Relaxed structures: Pnnm RuP2(101) on P42/nmc HfO2(001)

2 cells of RuP2(101) on 5 of HfO2(001), with [1-1-1] along [120]; the film is strained by −3.9% and −4.3% in the plane and +1.0% along its normal. The learned potential PET-MAD placed the film on the substrate, for up to three pairs of terminations. DFT then relaxed up to 6 Å on each side of the interface, with the rest of the substrate held and the rest of the film rigid, and the same atoms of each slab alone.

The interface (35 Hf, 70 O, 72 P and 36 Ru atoms), relaxed in r2SCAN+rVV10:
213
Lattice="3.5642 7.1284 0 -7.1284 3.5642 0 0 0 53.76" pbc="T T F"
O -5.373 3.572 6.735
O -1.809 3.572 6.735
O 1.755 3.572 6.735
O -1.809 7.136 6.735
O 1.755 7.136 6.735
Hf -1.805 1.789 7.68
Hf -5.369 5.354 7.68
Hf -1.805 5.354 7.68
Hf 1.76 5.354 7.68
Hf -1.805 8.918 7.68
O -0.022 1.791 8.613
O -3.586 5.355 8.613
O -0.022 5.355 8.613
O -3.586 8.92 8.613
O -0.022 8.92 8.613
O -5.367 3.571 9.345
O -1.803 3.571 9.345
O 1.761 3.571 9.345
O -1.803 7.135 9.345
O 1.761 7.135 9.345
Hf -3.588 3.565 10.318
Hf -0.024 3.565 10.318
Hf -3.588 7.129 10.318
Hf -0.024 7.129 10.318
Hf 3.541 7.129 10.318
O -0.004 1.783 11.316
O -3.569 5.347 11.316
O -0.004 5.347 11.316
O -3.569 8.911 11.316
O -0.004 8.911 11.316
O -5.345 3.564 11.914
O -1.78 3.564 11.914
O -5.345 7.129 11.914
O -1.78 7.129 11.914
O 1.784 7.129 11.914
Hf -1.782 1.782 12.928
Hf -5.346 5.346 12.928
Hf -1.782 5.346 12.928
Hf 1.782 5.346 12.928
Hf -1.782 8.911 12.928
O -3.564 1.782 13.966
O 0 1.782 13.966
O -3.564 5.346 13.966
O 0 5.346 13.966
O -3.564 8.911 13.966
O -5.346 3.564 14.465
O -1.782 3.564 14.465
O 1.782 3.564 14.465
O -1.782 7.128 14.465
O 1.782 7.128 14.465
Hf 0 0 15.504
Hf -3.564 3.564 15.504
Hf 0 3.564 15.504
Hf -3.564 7.128 15.504
Hf 0 7.128 15.504
O -3.564 1.782 16.542
O 0 1.782 16.542
O -3.564 5.346 16.542
O 0 5.346 16.542
O -3.564 8.911 16.542
O -5.346 3.564 17.042
O -1.782 3.564 17.042
O 1.782 3.564 17.042
O -1.782 7.128 17.042
O 1.782 7.128 17.042
Hf -1.782 1.782 18.08
Hf -5.346 5.346 18.08
Hf -1.782 5.346 18.08
Hf 1.782 5.346 18.08
Hf -1.782 8.911 18.08
O -3.563 1.793 19.098
O -0.004 1.774 19.105
O -3.567 5.346 19.108
O 0.005 5.341 19.098
O -3.563 8.869 19.101
O -1.77 7.114 19.63
O 1.776 7.121 19.637
O -5.377 3.562 19.664
O -1.791 3.574 19.652
O -5.358 7.103 19.729
Hf -3.517 7.115 20.647
Hf -0.034 0.034 20.687
Hf -3.572 3.601 20.653
Hf -0.016 3.555 20.708
Hf 0.017 7.121 20.683
O -0.129 8.942 21.648
O -0.13 1.783 21.676
O -0.03 5.346 21.668
O -3.668 5.364 21.685
O -3.751 8.892 21.668
O -1.878 7.125 22.234
O -5.452 3.579 22.302
O -1.909 3.599 22.276
O 1.646 7.163 22.273
O 1.481 3.531 22.535
Hf 1.713 5.36 23.196
Hf -1.807 8.902 23.175
Hf -1.957 1.852 23.301
Hf -1.968 5.358 23.302
Hf -5.516 5.254 23.425
O -0.065 5.866 24.125
O -0.287 1.369 24.198
O -3.62 5.785 24.206
O -0.195 8.66 24.202
O -3.581 8.792 24.183
P -2.205 3.498 25.626
P -5.367 3.994 25.74
P -0.164 5.744 25.822
P -4.072 8.898 25.829
Ru -0.524 0.441 26.341
Ru -4.082 2.163 26.334
Ru -2.384 5.733 26.322
Ru 1.233 4.01 26.392
P 0.796 7.524 26.669
P -2.306 7.934 26.707
P -0.582 2.658 26.769
P -4.641 5.739 26.78
P -3.664 3.07 28.353
P -6.777 3.516 28.359
P 1.681 4.846 28.418
P -1.455 5.306 28.365
Ru 1.646 7.069 28.832
Ru -1.91 8.851 28.84
Ru -0.146 3.511 28.871
Ru -3.699 5.289 28.862
P -1.944 2.158 29.304
P -5.958 5.28 29.307
P -0.595 7.066 29.291
P -3.705 7.502 29.308
P -4.951 2.638 30.956
P 0.396 4.42 30.956
P -2.734 4.875 30.963
P 2.613 6.657 30.963
Ru -1.416 3.08 31.404
Ru -4.978 4.861 31.407
Ru 0.368 6.643 31.407
Ru -3.198 8.426 31.404
P -0.092 1.292 31.847
P -1.874 6.638 31.847
P -3.223 1.739 31.852
P -5.005 7.085 31.852
P -0.901 3.987 33.496
P -4.031 4.443 33.504
P 1.316 6.225 33.504
P -2.683 9.334 33.496
Ru -2.713 2.647 33.944
Ru -6.275 4.429 33.947
Ru -0.929 6.211 33.947
Ru -4.495 7.994 33.944
P -1.389 0.859 34.387
P 0.826 3.089 34.392
P -3.171 6.206 34.387
P -0.956 8.435 34.392
P -2.198 3.555 36.036
P -5.328 4.01 36.044
P 0.019 5.792 36.044
P -3.98 8.901 36.036
Ru -0.444 0.432 36.487
Ru -4.01 2.215 36.484
Ru 1.337 3.997 36.484
Ru -2.226 5.779 36.487
P -0.471 2.656 36.932
P -4.468 5.773 36.927
P 0.878 7.555 36.927
P -2.253 8.003 36.932
P -3.495 3.123 38.576
P -6.625 3.578 38.584
P 1.851 4.905 38.576
P -1.278 5.36 38.584
Ru 0.04 3.565 39.025
Ru -3.523 5.346 39.027
Ru 1.823 7.129 39.027
Ru -1.742 8.911 39.025
P -1.768 2.224 39.472
P -5.765 5.341 39.467
P -0.419 7.123 39.467
P -3.55 7.571 39.472
P -4.792 2.69 41.116
P 0.554 4.473 41.116
P -2.575 4.928 41.124
P 2.771 6.71 41.124
Ru -1.257 3.133 41.565
Ru -4.82 4.914 41.567
Ru 0.527 6.696 41.567
Ru -3.039 8.479 41.565
P 0.067 1.344 42.007
P -3.065 1.792 42.012
P -1.716 6.691 42.007
P -4.847 7.138 42.012
P -0.774 4.033 43.662
P -3.894 4.481 43.664
P 1.453 6.263 43.664
P -2.556 9.379 43.662
Ru -2.57 2.699 44.073
Ru -6.129 4.473 44.073
Ru -0.783 6.255 44.073
Ru -4.352 8.045 44.073
P -1.251 0.907 44.534
P 0.975 3.132 44.534
P -3.033 6.254 44.534
P -0.807 8.479 44.534
P -2.155 3.595 46.381
P -5.263 4.01 46.384
P 0.083 5.792 46.384
P -3.938 8.942 46.381
Ru -0.386 0.507 46.525
Ru -3.922 2.195 46.525
Ru 1.425 3.977 46.525
Ru -2.169 5.853 46.525
P -0.337 2.693 47.077
P -4.347 5.827 47.076
P 1 7.61 47.076
P -2.119 8.039 47.077

The strained slab of Pnnm RuP2(101) alone (72 P and 36 Ru atoms), relaxed in r2SCAN+rVV10:
108
Lattice="3.5642 7.1284 0 -7.1284 3.5642 0 0 0 34.56" pbc="T T F"
P -2.307 3.538 6.586
P -5.427 3.987 6.587
P -0.081 5.769 6.586
P -4.09 8.884 6.587
Ru -0.481 0.423 7.129
Ru -4.053 2.229 7.128
Ru 1.293 4.011 7.128
Ru -2.263 5.769 7.129
P -0.571 2.677 7.471
P -4.555 5.718 7.471
P 0.791 7.5 7.471
P -2.353 8.023 7.47
P -3.645 3.074 9.159
P -6.777 3.555 9.161
P 1.702 4.856 9.159
P -1.43 5.337 9.161
Ru -0.123 3.531 9.665
Ru -3.684 5.302 9.665
Ru 1.662 7.084 9.665
Ru -1.905 8.878 9.665
P -1.917 2.171 10.096
P -5.934 5.314 10.096
P -0.588 7.096 10.096
P -3.699 7.518 10.096
P -4.947 2.653 11.753
P 0.399 4.435 11.753
P -2.73 4.89 11.761
P 2.616 6.672 11.761
Ru -1.412 3.095 12.201
Ru -4.975 4.877 12.204
Ru 0.372 6.659 12.204
Ru -3.194 8.441 12.201
P -0.089 1.307 12.644
P -3.22 1.754 12.649
P -1.871 6.653 12.644
P -5.002 7.101 12.649
P -0.898 4.003 14.293
P -4.027 4.458 14.301
P 1.319 6.24 14.301
P -2.68 9.349 14.293
Ru -2.709 2.663 14.741
Ru -6.272 4.444 14.744
Ru -0.926 6.226 14.744
Ru -4.491 8.009 14.741
P -1.386 0.875 15.184
P 0.83 3.104 15.189
P -3.168 6.221 15.184
P -0.952 8.45 15.189
P -2.195 3.57 16.833
P -5.324 4.026 16.841
P 0.022 5.808 16.841
P -3.977 8.917 16.833
Ru -0.44 0.448 17.284
Ru -4.006 2.231 17.282
Ru 1.34 4.013 17.282
Ru -2.223 5.794 17.284
P -0.467 2.672 17.729
P -4.465 5.788 17.724
P 0.882 7.571 17.724
P -2.249 8.018 17.729
P -3.492 3.138 19.373
P -6.621 3.593 19.381
P 1.855 4.92 19.373
P -1.275 5.375 19.381
Ru 0.043 3.58 19.822
Ru -3.519 5.362 19.824
Ru 1.827 7.144 19.824
Ru -1.739 8.927 19.822
P -1.764 2.24 20.269
P -5.762 5.356 20.264
P -0.415 7.138 20.264
P -3.546 7.586 20.269
P -4.789 2.706 21.913
P 0.558 4.488 21.913
P -2.572 4.943 21.921
P 2.775 6.725 21.921
Ru -1.254 3.148 22.362
Ru -4.816 4.929 22.364
Ru 0.53 6.712 22.364
Ru -3.036 8.494 22.362
P 0.07 1.36 22.804
P -3.061 1.807 22.809
P -1.712 6.706 22.804
P -4.843 7.154 22.809
P -0.77 4.048 24.459
P -3.89 4.496 24.461
P 1.456 6.278 24.461
P -2.552 9.395 24.459
Ru -2.566 2.714 24.87
Ru -6.126 4.488 24.871
Ru -0.779 6.271 24.871
Ru -4.348 8.06 24.87
P -1.247 0.923 25.331
P 0.979 3.148 25.331
P -3.029 6.269 25.331
P -0.803 8.494 25.331
P -2.152 3.611 27.178
P -5.26 4.025 27.181
P 0.086 5.807 27.181
P -3.934 8.957 27.178
Ru -0.383 0.522 27.322
Ru -3.918 2.21 27.322
Ru 1.428 3.992 27.322
Ru -2.165 5.869 27.322
P -0.333 2.708 27.874
P -4.343 5.843 27.873
P 1.003 7.625 27.873
P -2.115 8.054 27.874
